Relaxed structures: Cu4P3Se4

In Cu4P3Se4, every Se atom was replaced by S or Te. Each began in the structure of Cu4P3Se4, and the atoms and the lattice relaxed within its symmetry.

Cu4P3Se4 (P-1), relaxed in PBEsol (GPAW):
{"group": "P-1", "cell": {"a": 6.357, "b": 6.992, "c": 10.476, "alpha": 73.71, "beta": 75.43, "gamma": 77.25}, "sites": [["Cu", "2i", 0.1112, 0.0788, 0.0918], ["Cu", "2i", 0.1378, 0.5147, 0.2616], ["Cu", "2i", 0.3113, 0.7845, 0.689], ["Cu", "2i", 0.3494, 0.1458, 0.2443], ["P", "2i", 0.099, 0.0226, 0.5687], ["P", "2i", 0.1532, 0.3896, 0.9786], ["P", "2i", 0.3324, 0.5592, 0.0498], ["Se", "2i", 0.199, 0.8404, 0.2923], ["Se", "2i", 0.2407, 0.4472, 0.7502], ["Se", "2i", 0.2914, 0.2801, 0.44], ["Se", "2i", 0.2948, 0.8793, 0.9073]]}

Cu4P3S4 (P-1), relaxed in PBEsol (GPAW):
{"group": "P-1", "cell": {"a": 6.287, "b": 6.806, "c": 10.081, "alpha": 73.65, "beta": 73.39, "gamma": 77.31}, "sites": [["Cu", "2i", 0.1084, 0.0654, 0.0771], ["Cu", "2i", 0.1189, 0.5183, 0.2686], ["Cu", "2i", 0.3311, 0.7816, 0.6784], ["Cu", "2i", 0.3525, 0.113, 0.2453], ["P", "2i", 0.108, 0.0256, 0.5649], ["P", "2i", 0.1559, 0.3883, 0.9678], ["P", "2i", 0.327, 0.5631, 0.046], ["S", "2i", 0.164, 0.8478, 0.2858], ["S", "2i", 0.2419, 0.4589, 0.7459], ["S", "2i", 0.2784, 0.2743, 0.4282], ["S", "2i", 0.3013, 0.8649, 0.9052]]}

Cu4P3Te4 (P-1), relaxed in PBEsol (GPAW):
{"group": "P-1", "cell": {"a": 6.505, "b": 7.257, "c": 10.964, "alpha": 74.09, "beta": 78.07, "gamma": 77.23}, "sites": [["Cu", "2i", 0.1273, 0.0921, 0.0978], ["Cu", "2i", 0.1691, 0.5242, 0.2546], ["Cu", "2i", 0.3068, 0.7857, 0.6885], ["Cu", "2i", 0.3572, 0.1767, 0.2362], ["P", "2i", 0.092, 0.0181, 0.5702], ["P", "2i", 0.1501, 0.3936, 0.9875], ["P", "2i", 0.3391, 0.5548, 0.052], ["Te", "2i", 0.2277, 0.4397, 0.75], ["Te", "2i", 0.2363, 0.8418, 0.2978], ["Te", "2i", 0.2803, 0.8957, 0.9054], ["Te", "2i", 0.3079, 0.2849, 0.4489]]}

Cu4P3S4 (P-1), held on the lattice of Cu4P3Se4, relaxed in r2SCAN (VASP):
{"group": "P-1", "cell": {"a": 6.435, "b": 7.073, "c": 10.605, "alpha": 73.27, "beta": 75.15, "gamma": 77.27}, "sites": [["Cu", "2i", 0.089, 0.0966, 0.1078], ["Cu", "2i", 0.1441, 0.5127, 0.2566], ["Cu", "2i", 0.2643, 0.7885, 0.7055], ["Cu", "2i", 0.3751, 0.1077, 0.2595], ["P", "2i", 0.0965, 0.035, 0.5649], ["P", "2i", 0.1527, 0.395, 0.9733], ["P", "2i", 0.3324, 0.5675, 0.041], ["S", "2i", 0.1713, 0.8549, 0.2918], ["S", "2i", 0.2148, 0.4643, 0.7643], ["S", "2i", 0.2669, 0.2625, 0.4305], ["S", "2i", 0.306, 0.8561, 0.903]]}

Cu4P3S4 (P-1), held on the lattice of Cu4P3Se4, relaxed in PBEsol (GPAW):
{"group": "P-1", "cell": {"a": 6.357, "b": 6.991, "c": 10.476, "alpha": 73.72, "beta": 75.43, "gamma": 77.25}, "sites": [["Cu", "2i", 0.0838, 0.0821, 0.0961], ["Cu", "2i", 0.1391, 0.5137, 0.2614], ["Cu", "2i", 0.2849, 0.7884, 0.7049], ["Cu", "2i", 0.3661, 0.1052, 0.2516], ["P", "2i", 0.1037, 0.0321, 0.5648], ["P", "2i", 0.1526, 0.3905, 0.973], ["P", "2i", 0.3314, 0.5643, 0.0457], ["S", "2i", 0.1644, 0.8503, 0.2886], ["S", "2i", 0.2193, 0.4676, 0.7603], ["S", "2i", 0.2797, 0.2608, 0.4253], ["S", "2i", 0.3052, 0.861, 0.9085]]}
